Relaxed structures from a DFT study of interstitial Cu at the Σ13 (510)[001] symmetric tilt grain boundary in diamond-cubic Si

They can include metastable forms and reference structures, such as a clean host or a free molecule. Learned potentials proposed many of the starting structures, and made any amorphous part.

A periodic cell (CuSi216, net moment 0.4 μB), relaxed in r2SCAN:
217
Lattice="16.3327 0 0 0 16.3327 0 0 0 16.3327" pbc="T T T"
Si 2.705 0.001 0.009
Si 5.434 2.725 0.001
Si 10.896 2.716 0.009
Si 2.716 5.444 -0.001
Si 8.159 5.453 0.008
Si 5.443 13.596 0.009
Si 10.886 13.606 0
Si 8.167 16.325 0.002
Si 4.079 1.358 1.36
Si 9.523 1.359 1.36
Si 14.968 1.359 1.358
Si 1.356 4.08 1.358
Si 6.801 4.08 1.36
Si 12.25 4.082 1.363
Si 4.079 6.803 1.358
Si 9.525 6.808 1.363
Si 14.968 6.803 1.358
Si 1.357 9.524 1.358
Si 6.801 9.525 1.358
Si 12.246 9.526 1.358
Si 4.077 12.242 1.363
Si 9.523 12.247 1.359
Si 14.967 12.247 1.358
Si 1.351 14.967 1.363
Si 6.801 14.969 1.36
Si 12.246 14.97 1.359
Si 2.717 2.72 2.72
Si 8.162 2.719 2.719
Si 13.608 2.719 2.721
Si 5.439 5.442 2.719
Si 10.885 5.442 2.721
Si 16.328 5.442 2.719
Si 2.718 8.164 2.719
Si 8.162 8.166 2.721
Si 13.607 8.164 2.719
Si 5.44 10.884 2.721
Si 10.884 10.886 2.719
Si 16.328 10.886 2.719
Si 2.717 13.608 2.721
Si 8.162 13.607 2.72
Si 13.607 13.608 2.72
Si 5.44 16.33 2.719
Si 10.885 16.33 2.72
Si 16.326 16.331 2.721
Si 1.356 1.359 4.08
Si 6.801 1.359 4.08
Si 12.246 1.359 4.08
Si 4.079 4.081 4.08
Si 9.523 4.081 4.081
Si 14.967 4.081 4.08
Si 1.357 6.803 4.08
Si 6.801 6.803 4.08
Si 12.246 6.803 4.081
Si 4.079 9.525 4.08
Si 9.523 9.525 4.08
Si 14.968 9.525 4.08
Si 1.357 12.247 4.081
Si 6.801 12.247 4.08
Si 12.245 12.247 4.08
Si 4.079 14.969 4.08
Si 9.523 14.969 4.08
Si 14.967 14.969 4.08
Si 5.44 2.72 5.441
Si 10.885 2.72 5.441
Si 16.326 2.719 5.439
Si 2.717 5.442 5.44
Si 8.162 5.442 5.441
Si 13.607 5.442 5.441
Si 5.44 8.166 5.439
Si 10.884 8.164 5.441
Si 16.328 8.164 5.441
Si 2.718 10.886 5.441
Si 8.162 10.884 5.439
Si 13.607 10.886 5.441
Si 5.439 13.608 5.441
Si 10.885 13.608 5.44
Si 16.328 13.608 5.441
Si 2.717 16.33 5.441
Si 8.162 16.331 5.441
Si 13.609 16.331 5.439
Si 4.079 1.359 6.8
Si 9.523 1.358 6.8
Si 14.968 1.359 6.802
Si 1.351 4.083 6.797
Si 6.801 4.081 6.8
Si 12.246 4.08 6.802
Si 4.077 6.808 6.797
Si 9.523 6.803 6.802
Si 14.967 6.803 6.802
Si 1.357 9.526 6.802
Si 6.801 9.525 6.802
Si 12.246 9.524 6.802
Si 4.079 12.247 6.802
Si 9.525 12.242 6.797
Si 14.968 12.247 6.802
Si 1.356 14.97 6.802
Si 6.801 14.97 6.801
Si 12.25 14.967 6.797
Si 10.896 0.002 8.151
Si 2.705 2.716 8.151
Si 8.167 2.725 8.159
Si 13.607 2.72 8.162
Si 10.886 5.444 8.161
Si 16.327 5.442 8.163
Si 5.443 5.454 8.152
Si 2.717 8.165 8.163
Si 8.162 8.164 8.163
Si 13.607 8.164 8.163
Si 5.439 10.886 8.163
Si 10.885 10.884 8.163
Si 16.328 10.886 8.163
Si 2.716 13.606 8.161
Si 8.159 13.597 8.152
Si 13.608 13.608 8.163
Si 5.435 16.326 8.159
Si 16.328 16.33 8.163
Si 1.355 1.359 9.525
Si 6.801 1.359 9.51
Si 12.248 1.358 9.524
Si 4.042 4.117 9.487
Si 9.526 4.083 9.522
Si 14.967 4.081 9.524
Si 1.352 6.808 9.522
Si 6.801 6.805 9.524
Si 12.246 6.803 9.525
Si 4.079 9.525 9.524
Si 9.523 9.525 9.524
Si 14.968 9.525 9.524
Si 1.356 12.247 9.525
Si 6.801 12.246 9.525
Si 12.25 12.242 9.522
Si 9.56 14.934 9.489
Si 4.076 14.967 9.522
Si 14.968 14.969 9.524
Si 5.403 2.757 10.848
Si 8.198 16.295 10.85
Si 10.889 2.725 10.88
Si 16.329 2.719 10.886
Si 8.167 5.446 10.88
Si 13.607 5.443 10.885
Si 2.706 5.454 10.889
Si 5.44 8.164 10.886
Si 10.885 8.164 10.885
Si 16.326 8.166 10.886
Si 2.717 10.886 10.885
Si 8.162 10.886 10.886
Si 13.609 10.884 10.886
Si 5.435 13.605 10.881
Si 10.896 13.597 10.889
Si 16.328 13.608 10.885
Si 2.713 16.325 10.88
Si 13.606 16.331 10.886
Si 4.064 1.359 12.247
Cu 6.798 1.359 12.247
Si 9.539 1.358 12.246
Si 14.968 1.359 12.247
Si 1.355 4.081 12.246
Si 6.801 4.095 12.246
Si 12.248 4.08 12.247
Si 4.079 6.805 12.246
Si 9.523 6.805 12.247
Si 14.968 6.803 12.247
Si 1.357 9.525 12.247
Si 6.801 9.525 12.247
Si 12.246 9.525 12.247
Si 4.079 12.245 12.247
Si 9.523 12.245 12.246
Si 14.968 12.247 12.247
Si 1.355 14.97 12.247
Si 6.801 14.956 12.248
Si 12.248 14.97 12.247
Si 2.713 2.725 13.613
Si 13.606 2.719 13.607
Si 8.198 2.755 13.643
Si 5.435 5.446 13.613
Si 16.328 5.442 13.608
Si 10.896 5.453 13.604
Si 2.717 8.164 13.608
Si 8.162 8.164 13.608
Si 13.608 8.166 13.607
Si 5.44 10.886 13.608
Si 10.885 10.886 13.608
Si 16.326 10.884 13.607
Si 2.706 13.596 13.604
Si 8.167 13.604 13.613
Si 13.607 13.607 13.608
Si 5.403 16.294 13.645
Si 10.889 16.325 13.613
Si 16.329 16.331 13.607
Si 1.355 1.358 14.969
Si 6.801 1.358 14.984
Si 12.248 1.359 14.969
Si 4.076 4.083 14.971
Si 9.559 4.115 15.004
Si 14.968 4.08 14.969
Si 1.356 6.803 14.968
Si 6.801 6.804 14.969
Si 12.25 6.808 14.971
Si 4.079 9.524 14.969
Si 9.523 9.525 14.969
Si 14.967 9.525 14.969
Si 1.352 12.242 14.971
Si 6.801 12.245 14.969
Si 12.246 12.247 14.968
Si 4.042 14.933 15.006
Si 9.526 14.967 14.971
Si 14.967 14.969 14.969
Si 16.328 2.72 16.331
Si 13.608 5.442 16.33
Si 5.439 8.164 16.331
Si 10.885 8.165 16.33
Si 16.328 8.164 16.33
Si 2.717 10.884 16.33
Si 8.162 10.886 16.331
Si 13.607 10.886 16.33
Si 16.327 13.608 16.33
Si 13.607 16.33 16.331

A periodic cell (CuSi216, net moment 0.4 μB), relaxed in r2SCAN:
217
Lattice="16.3327 0 0 0 16.3327 0 0 0 16.3327" pbc="T T T"
Cu 0.004 0 0.003
Si 2.738 0.002 0.004
Si 8.168 0.002 0.003
Si 13.598 0.002 0.003
Si 0.002 2.737 0.003
Si 5.448 2.724 0.003
Si 10.888 2.724 0.003
Si 2.724 5.448 0.003
Si 8.168 5.446 0.003
Si 13.613 5.448 0.004
Si 0.002 8.168 0.003
Si 5.446 8.168 0.003
Si 10.89 8.168 0.003
Si 2.724 10.889 0.004
Si 8.168 10.891 0.003
Si 13.613 10.889 0.003
Si 0.002 13.599 0.004
Si 5.448 13.613 0.004
Si 10.888 13.613 0.003
Si 4.089 1.368 1.369
Si 9.529 1.363 1.364
Si 14.938 1.398 1.4
Si 1.368 4.088 1.369
Si 6.807 4.086 1.365
Si 12.24 4.096 1.361
Si 4.086 6.807 1.365
Si 9.527 6.809 1.364
Si 14.974 6.807 1.364
Si 1.363 9.529 1.364
Si 6.809 9.527 1.364
Si 12.251 9.529 1.365
Si 4.097 12.24 1.361
Si 14.969 12.247 1.37
Si 9.529 12.251 1.365
Si 1.399 14.937 1.401
Si 6.807 14.974 1.364
Si 12.247 14.969 1.369
Si 0.002 0.001 2.739
Si 5.448 0.002 2.726
Si 10.888 0.002 2.725
Si 2.727 2.726 2.728
Si 8.168 2.724 2.726
Si 0.001 5.448 2.725
Si 5.447 5.446 2.725
Si 10.886 5.451 2.728
Si 2.724 8.168 2.726
Si 8.168 8.168 2.726
Si 13.612 8.168 2.726
Si 0.002 10.889 2.726
Si 5.451 10.886 2.728
Si 10.89 10.89 2.725
Si 8.168 13.613 2.726
Si 13.61 13.61 2.728
Si 13.577 2.759 2.761
Si 2.761 13.577 2.763
Si 1.368 1.368 4.091
Si 6.808 1.363 4.088
Si 12.24 1.359 4.098
Si 4.087 4.087 4.089
Si 9.528 4.085 4.087
Si 14.977 4.096 4.098
Si 1.364 6.807 4.087
Si 6.807 6.807 4.087
Si 12.251 6.809 4.087
Si 4.086 9.528 4.087
Si 9.529 9.529 4.087
Si 14.973 9.529 4.087
Si 1.359 12.24 4.098
Si 12.249 12.249 4.089
Si 6.809 12.251 4.087
Si 4.098 14.978 4.099
Si 9.529 14.973 4.088
Si 14.969 14.968 4.09
Si 2.724 0.002 5.45
Si 8.168 0.002 5.448
Si 13.613 0.002 5.449
Si 0.002 2.724 5.449
Si 5.447 2.723 5.448
Si 2.724 5.446 5.448
Si 8.168 5.446 5.448
Si 0.002 8.168 5.448
Si 5.446 8.167 5.448
Si 10.89 8.169 5.448
Si 8.169 10.89 5.448
Si 13.613 10.89 5.448
Si 0.002 13.613 5.449
Si 10.89 13.613 5.448
Si 10.886 2.726 5.453
Si 13.611 5.451 5.453
Si 2.726 10.886 5.453
Si 5.452 13.611 5.453
Si 4.086 1.363 6.809
Si 9.527 1.363 6.811
Si 14.974 1.363 6.809
Si 1.364 4.085 6.809
Si 6.807 4.085 6.809
Si 12.251 4.086 6.81
Si 4.085 6.807 6.809
Si 9.529 6.807 6.809
Si 14.974 6.81 6.811
Si 1.363 9.527 6.811
Si 6.807 9.529 6.809
Si 12.251 9.529 6.809
Si 4.086 12.251 6.81
Si 9.529 12.251 6.809
Si 14.973 12.251 6.809
Si 1.363 14.974 6.809
Si 6.81 14.974 6.811
Si 12.251 14.973 6.809
Si 0.002 0.002 8.17
Si 5.446 0.002 8.17
Si 10.89 0.002 8.17
Si 2.724 2.724 8.17
Si 8.168 2.724 8.169
Si 13.612 2.724 8.17
Si 0.002 5.446 8.17
Si 5.446 5.446 8.169
Si 10.89 5.446 8.17
Si 2.724 8.168 8.17
Si 8.168 8.168 8.17
Si 13.612 8.168 8.17
Si 0.002 10.891 8.17
Si 5.446 10.89 8.17
Si 10.89 10.89 8.169
Si 2.724 13.613 8.17
Si 8.168 13.612 8.17
Si 13.613 13.613 8.169
Si 1.363 1.363 9.531
Si 6.81 1.363 9.529
Si 12.251 1.364 9.53
Si 4.086 4.085 9.53
Si 9.529 4.085 9.53
Si 14.973 4.086 9.53
Si 1.363 6.809 9.529
Si 6.807 6.807 9.531
Si 12.251 6.807 9.531
Si 4.085 9.529 9.53
Si 9.529 9.529 9.531
Si 14.974 9.527 9.529
Si 1.364 12.251 9.53
Si 6.807 12.251 9.531
Si 12.251 12.251 9.529
Si 4.086 14.973 9.53
Si 9.527 14.974 9.529
Si 14.974 14.974 9.531
Si 2.724 0.002 10.89
Si 8.168 0.002 10.892
Si 13.612 0.002 10.889
Si 0.002 2.724 10.89
Si 5.451 2.726 10.887
Si 10.889 2.723 10.891
Si 8.169 5.446 10.892
Si 13.613 5.446 10.891
Si 2.726 5.451 10.887
Si 0.002 8.168 10.892
Si 5.446 8.169 10.892
Si 10.89 8.168 10.892
Si 2.723 10.89 10.891
Si 8.168 10.89 10.892
Si 13.61 10.886 10.887
Si 0.002 13.613 10.89
Si 5.447 13.613 10.891
Si 10.885 13.611 10.887
Si 4.097 1.359 12.241
Si 14.969 1.368 12.248
Si 1.36 4.097 12.241
Si 12.249 4.087 12.25
Si 14.977 12.241 12.242
Si 1.368 14.969 12.249
Si 12.239 14.978 12.241
Si 9.529 1.364 12.252
Si 6.808 4.086 12.252
Si 4.086 6.809 12.252
Si 9.529 6.807 12.253
Si 14.973 6.807 12.252
Si 1.364 9.529 12.252
Si 6.807 9.529 12.253
Si 12.251 9.528 12.252
Si 4.087 12.249 12.25
Si 9.528 12.251 12.252
Si 6.807 14.973 12.252
Si 0.002 0.002 13.6
Si 5.448 0.002 13.614
Si 10.888 0.002 13.614
Si 8.168 2.724 13.614
Si 13.609 2.727 13.611
Si 2.761 2.76 13.578
Si 0.003 5.447 13.614
Si 10.89 5.446 13.614
Si 5.451 5.451 13.612
Si 2.724 8.168 13.614
Si 8.168 8.169 13.614
Si 13.612 8.168 13.614
Si 0.002 10.889 13.614
Si 5.447 10.89 13.614
Si 10.886 10.886 13.612
Si 2.727 13.61 13.611
Si 8.168 13.613 13.614
Si 13.576 13.578 13.579
Si 1.399 1.398 14.939
Si 14.938 14.938 14.94
Si 6.807 1.363 14.975
Si 12.247 1.368 14.97
Si 4.097 4.097 14.979
Si 9.529 4.086 14.974
Si 14.969 4.088 14.97
Si 1.363 6.807 14.975
Si 6.81 6.809 14.975
Si 12.251 6.807 14.975
Si 4.086 9.529 14.975
Si 9.527 9.528 14.975
Si 14.974 9.529 14.975
Si 1.368 12.248 14.97
Si 12.24 12.24 14.979
Si 6.807 12.251 14.975
Si 4.089 14.969 14.97
Si 9.529 14.974 14.975

A periodic cell (CuSi216, net moment 0.4 μB), relaxed in r2SCAN:
217
Lattice="16.3327 0 0 0 16.3327 0 0 0 16.3327" pbc="T T T"
Si 2.723 0.001 0.005
Si 8.167 0 0.005
Si 13.611 0.001 0.003
Si 5.445 2.722 0.005
Si 10.889 2.722 0.003
Si 16.328 2.725 0.008
Si 2.721 5.45 0.008
Si 8.166 5.445 0.003
Si 13.61 5.445 0.003
Si 0 8.168 0.003
Si 5.445 8.167 0.003
Si 10.889 8.166 0.003
Si 2.723 10.889 0.004
Si 8.169 10.884 0.008
Si 13.612 10.889 0.003
Si 0 13.612 0.004
Si 5.446 13.611 0.005
Si 10.895 13.609 0.009
Si 4.084 1.362 1.364
Si 9.529 1.362 1.364
Si 14.97 1.361 1.366
Si 1.361 4.084 1.366
Si 6.807 4.084 1.364
Si 12.25 4.084 1.364
Si 4.084 6.808 1.366
Si 9.528 6.806 1.364
Si 14.972 6.806 1.364
Si 1.362 9.528 1.364
Si 6.806 9.526 1.366
Si 12.25 9.528 1.364
Si 4.084 12.25 1.364
Si 9.529 12.25 1.366
Si 14.972 12.25 1.364
Si 1.361 14.972 1.364
Si 6.806 14.972 1.364
Si 12.253 14.973 1.366
Si 0 0.001 2.725
Si 5.445 0.001 2.725
Si 10.889 0.001 2.725
Si 2.723 2.723 2.726
Si 8.167 2.723 2.725
Si 13.611 2.723 2.725
Si 0 5.445 2.726
Si 5.445 5.445 2.725
Si 10.889 5.445 2.724
Si 2.723 8.167 2.725
Si 8.167 8.167 2.725
Si 13.611 8.167 2.725
Si 0 10.889 2.724
Si 5.445 10.889 2.725
Si 10.889 10.889 2.726
Si 2.723 13.611 2.725
Si 8.167 13.611 2.725
Si 13.611 13.611 2.725
Si 1.361 1.362 4.086
Si 6.806 1.362 4.086
Si 12.252 1.362 4.084
Si 4.084 4.085 4.086
Si 9.529 4.084 4.085
Si 14.972 4.084 4.086
Si 1.362 6.806 4.086
Si 6.806 6.808 4.084
Si 12.25 6.806 4.086
Si 4.084 9.526 4.084
Si 9.528 9.528 4.086
Si 14.972 9.528 4.086
Si 1.361 12.25 4.085
Si 6.807 12.25 4.086
Si 12.25 12.25 4.086
Si 4.084 14.973 4.086
Si 9.529 14.972 4.086
Si 14.97 14.973 4.085
Si 2.723 0 5.445
Si 8.167 0.001 5.445
Si 13.611 0.001 5.447
Si 0 2.722 5.447
Si 5.445 2.723 5.445
Si 10.895 2.725 5.442
Si 2.723 5.445 5.447
Si 13.612 5.445 5.447
Si 8.169 5.45 5.442
Si 0 8.166 5.447
Si 5.445 8.167 5.447
Si 10.889 8.168 5.447
Si 2.721 10.884 5.443
Si 8.167 10.889 5.447
Si 13.611 10.889 5.447
Si 5.445 13.612 5.446
Si 10.89 13.612 5.447
Si 16.328 13.61 5.442
Si 4.079 1.367 6.804
Si 9.54 1.358 6.796
Si 14.972 1.362 6.808
Si 1.359 4.086 6.806
Si 6.803 4.096 6.796
Si 12.252 4.084 6.808
Si 4.083 6.806 6.808
Si 9.529 6.808 6.808
Si 14.972 6.806 6.808
Si 1.361 9.527 6.808
Si 6.807 9.528 6.808
Si 12.25 9.528 6.808
Si 4.088 12.239 6.797
Si 9.53 12.248 6.806
Si 14.971 12.25 6.808
Si 1.35 14.977 6.796
Si 6.811 14.968 6.804
Si 12.25 14.972 6.808
Si 8.204 2.759 8.133
Si 2.687 13.577 8.134
Si -0.002 0.001 8.169
Si 5.445 0.001 8.155
Si 10.891 0.001 8.169
Si 2.72 2.725 8.167
Si 13.611 2.723 8.169
Si 0 5.445 8.17
Si 5.446 5.447 8.169
Si 10.894 5.45 8.167
Si 2.723 8.167 8.169
Si 8.167 8.168 8.169
Si 13.611 8.167 8.169
Si 5.445 10.888 8.17
Si 10.89 10.889 8.17
Si 16.329 10.884 8.167
Si 8.17 13.609 8.167
Si 13.611 13.612 8.169
Si 1.357 1.367 9.525
Si 6.843 1.399 9.493
Si 12.25 1.361 9.531
Si 4.079 4.088 9.525
Si 9.54 4.096 9.534
Si 14.972 4.085 9.53
Si 1.361 6.806 9.53
Si 6.806 6.806 9.53
Si 12.252 6.808 9.531
Si 4.084 9.528 9.53
Si 9.529 9.528 9.53
Si 14.97 9.527 9.531
Si 1.35 12.239 9.534
Si 6.811 12.247 9.526
Si 12.25 12.25 9.53
Si 4.048 14.937 9.495
Si 9.533 14.967 9.525
Si 14.972 14.973 9.531
Si 2.708 0.001 10.892
Cu 5.448 0 10.892
Si 8.182 0.001 10.892
Si 13.611 0.001 10.892
Si -0.002 2.723 10.892
Si 5.445 2.737 10.891
Si 10.891 2.723 10.891
Si 2.723 5.447 10.892
Si 8.167 5.447 10.891
Si 13.611 5.445 10.892
Si 0 8.167 10.892
Si 5.445 8.167 10.892
Si 10.889 8.167 10.892
Si 2.723 10.887 10.891
Si 8.167 10.887 10.892
Si 13.611 10.889 10.892
Si -0.001 13.612 10.892
Si 5.445 13.598 10.893
Si 10.891 13.611 10.892
Si 1.35 4.096 12.249
Si 9.54 12.238 12.249
Si 4.048 1.398 12.289
Si 9.533 1.367 12.258
Si 14.972 1.361 12.252
Si 6.811 4.088 12.257
Si 12.25 4.084 12.253
Si 4.084 6.806 12.253
Si 9.529 6.806 12.253
Si 14.97 6.808 12.252
Si 1.361 9.528 12.253
Si 6.806 9.528 12.253
Si 12.252 9.526 12.252
Si 4.079 12.246 12.258
Si 14.972 12.249 12.253
Si 6.843 14.936 12.29
Si 1.357 14.967 12.258
Si 12.25 14.973 12.252
Si 5.445 0 13.628
Si 10.891 0 13.614
Si 16.331 0.001 13.614
Si 8.169 2.725 13.616
Si 13.611 2.723 13.614
Si 2.686 2.758 13.65
Si 5.444 5.447 13.614
Si 10.889 5.445 13.613
Si 16.328 5.45 13.616
Si 2.723 8.168 13.614
Si 8.167 8.167 13.614
Si 13.611 8.167 13.614
Si 0 10.889 13.613
Si 5.446 10.887 13.614
Si 10.894 10.884 13.616
Si 2.72 13.609 13.616
Si 13.611 13.611 13.614
Si 8.204 13.575 13.651
Si 1.35 1.358 14.987
Si 6.811 1.367 14.979
Si 12.251 1.362 14.976
Si 4.088 4.095 14.986
Si 9.53 4.086 14.977
Si 14.971 4.084 14.975
Si 1.361 6.808 14.975
Si 6.806 6.806 14.975
Si 12.25 6.806 14.975
Si 4.084 9.528 14.976
Si 9.529 9.527 14.975
Si 14.972 9.528 14.975
Si 1.359 12.248 14.977
Si 6.803 12.238 14.987
Si 12.252 12.25 14.975
Si 4.079 14.967 14.979
Si 9.541 14.976 14.987
Si 14.972 14.972 14.976

A periodic cell (CuSi216), relaxed in r2SCAN:
217
Lattice="16.3327 0 0 0 16.3327 0 0 0 16.3327" pbc="T T T"
Si 0.002 2.722 0
Si 10.891 2.713 0.008
Si 2.722 5.446 -0.001
Si 13.615 5.441 0.001
Si 8.154 5.45 0.009
Si 0.012 8.164 0.009
Si 5.443 8.169 -0.002
Si 10.883 8.173 0.001
Si 8.164 10.892 0
Si 13.607 10.901 0.008
Si 4.082 1.363 1.359
Si 9.524 1.358 1.363
Si 14.971 1.363 1.359
Si 1.361 4.085 1.359
Si 6.8 4.083 1.364
Si 12.248 4.085 1.36
Si 4.083 6.807 1.359
Si 9.527 6.807 1.36
Si 14.971 6.808 1.36
Si 1.366 9.531 1.364
Si 6.804 9.529 1.359
Si 12.249 9.529 1.36
Si 4.083 12.252 1.359
Si 9.527 12.252 1.359
Si 14.974 12.256 1.363
Si 1.361 14.974 1.359
Si 6.804 14.973 1.359
Si 12.249 14.973 1.358
Si 0 0.002 2.72
Si 5.444 0.002 2.72
Si 10.888 0 2.721
Si 2.722 2.724 2.72
Si 8.165 2.724 2.721
Si 13.611 2.724 2.72
Si 0.001 5.446 2.72
Si 5.442 5.447 2.721
Si 10.888 5.446 2.72
Si 2.724 8.168 2.722
Si 8.165 8.169 2.72
Si 13.61 8.168 2.72
Si 0 10.891 2.721
Si 5.444 10.89 2.72
Si 10.888 10.891 2.72
Si 2.722 13.612 2.72
Si 8.166 13.613 2.72
Si 13.61 13.614 2.722
Si 1.361 1.363 4.08
Si 6.804 1.363 4.082
Si 12.249 1.363 4.081
Si 4.083 4.085 4.08
Si 9.527 4.085 4.081
Si 14.972 4.085 4.08
Si 1.361 6.807 4.081
Si 6.804 6.807 4.081
Si 12.249 6.807 4.08
Si 4.083 9.529 4.081
Si 9.527 9.529 4.08
Si 14.971 9.529 4.081
Si 1.361 12.251 4.082
Si 6.804 12.252 4.08
Si 12.249 12.251 4.081
Si 4.083 14.974 4.081
Si 9.527 14.974 4.08
Si 14.972 14.974 4.081
Si 2.722 0.002 5.442
Si 8.166 0.002 5.442
Si 13.61 0 5.44
Si 0 2.724 5.44
Si 5.444 2.724 5.442
Si 10.887 2.724 5.442
Si 2.724 5.447 5.439
Si 8.165 5.446 5.442
Si 13.61 5.446 5.441
Si 0 8.169 5.442
Si 5.441 8.168 5.44
Si 10.888 8.168 5.441
Si 2.722 10.89 5.442
Si 8.165 10.891 5.44
Si 13.611 10.89 5.442
Si -0.001 13.613 5.442
Si 5.444 13.613 5.442
Si 10.888 13.615 5.439
Si 4.083 1.363 6.803
Si 9.527 1.363 6.803
Si 14.974 1.358 6.798
Si 1.366 4.083 6.797
Si 6.804 4.086 6.803
Si 12.25 4.086 6.801
Si 4.083 6.807 6.803
Si 9.527 6.808 6.801
Si 14.971 6.807 6.801
Si 1.361 9.528 6.803
Si 6.8 9.531 6.798
Si 12.248 9.529 6.801
Si 4.082 12.251 6.803
Si 9.524 12.257 6.797
Si 14.971 12.251 6.803
Si 1.361 14.973 6.803
Si 6.804 14.974 6.803
Si 12.249 14.974 6.803
Si 0 0 8.164
Si 5.444 0.002 8.164
Si 10.888 0.002 8.163
Si 2.723 2.724 8.163
Si 8.164 2.722 8.162
Si 13.607 2.713 8.153
Si 5.444 5.446 8.163
Si 10.883 5.441 8.16
Si 0.012 5.45 8.151
Si 2.722 8.169 8.163
Si 8.153 8.164 8.152
Si 13.615 8.174 8.16
Si 0.002 10.893 8.162
Si 5.443 10.891 8.163
Si 10.891 10.902 8.152
Si 2.722 13.613 8.164
Si 8.165 13.614 8.163
Si 13.611 13.613 8.164
Si 1.366 1.358 9.523
Si 6.804 1.363 9.526
Si 12.25 1.362 9.525
Si 4.083 4.085 9.525
Si 9.524 4.083 9.522
Si 15.009 4.051 9.49
Si 1.363 6.807 9.525
Si 6.803 6.807 9.525
Si 12.249 6.808 9.511
Si 4.083 9.529 9.525
Si 14.974 9.532 9.523
Si 9.489 9.566 9.489
Si 1.361 12.252 9.526
Si 6.8 12.257 9.523
Si 12.248 12.253 9.525
Si 4.083 14.974 9.525
Si 9.527 14.974 9.525
Si 14.971 14.974 9.525
Si 13.647 5.41 10.85
Si 10.851 8.205 10.849
Si 2.724 0 10.886
Si 8.165 0.002 10.886
Si 13.61 0.002 10.886
Si 0.012 2.712 10.89
Si 5.443 2.723 10.885
Si 10.883 2.72 10.881
Si 2.722 5.447 10.886
Si 8.161 5.441 10.881
Si 0.005 8.174 10.88
Si 5.444 8.168 10.886
Si 2.722 10.891 10.885
Si 8.153 10.903 10.89
Si 13.615 10.894 10.881
Si 0 13.613 10.886
Si 5.441 13.614 10.886
Si 10.888 13.613 10.886
Si 4.083 1.363 12.247
Si 9.527 1.361 12.248
Si 14.972 1.361 12.247
Si 1.363 4.085 12.247
Si 6.802 4.085 12.247
Si 12.25 4.071 12.247
Si 4.083 6.807 12.247
Si 9.511 6.808 12.246
Cu 12.245 6.805 12.249
Si 14.987 6.807 12.247
Si 1.363 9.529 12.247
Si 6.803 9.529 12.247
Si 12.249 9.543 12.246
Si 4.083 12.252 12.247
Si 9.527 12.254 12.246
Si 14.971 12.254 12.248
Si 1.361 14.974 12.247
Si 6.804 14.974 12.247
Si 12.249 14.974 12.247
Si 0.001 0.002 13.609
Si 5.442 0 13.608
Si 10.888 0.002 13.608
Si 2.722 2.723 13.609
Si 8.153 2.712 13.604
Si 13.615 2.72 13.614
Si 0.005 5.441 13.613
Si 5.444 5.447 13.608
Si 10.852 5.41 13.644
Si 2.722 8.168 13.608
Si 8.161 8.174 13.614
Si 13.647 8.204 13.644
Si 0.013 10.903 13.604
Si 5.444 10.891 13.609
Si 10.883 10.895 13.613
Si 2.724 13.615 13.608
Si 8.165 13.613 13.609
Si 13.61 13.613 13.608
Si 1.361 1.363 14.969
Si 6.8 1.358 14.971
Si 12.249 1.362 14.969
Si 9.489 4.05 15.004
Si 4.083 4.085 14.969
Si 14.974 4.083 14.971
Si 1.363 6.807 14.969
Si 6.803 6.807 14.969
Si 12.25 6.808 14.983
Si 4.083 9.529 14.969
Si 9.524 9.532 14.971
Si 15.009 9.565 15.004
Si 1.366 12.257 14.971
Si 6.804 12.252 14.969
Si 12.25 12.253 14.969
Si 4.083 14.974 14.969
Si 9.527 14.973 14.969
Si 14.972 14.974 14.969
Si 2.722 0.002 16.33
Si 8.165 0 16.331
Si 13.611 0.002 16.331
Si 5.442 2.723 16.331
Si 2.723 10.891 16.331
Si 0 13.614 16.331
Si 5.444 13.613 16.33
Si 10.888 13.613 16.331
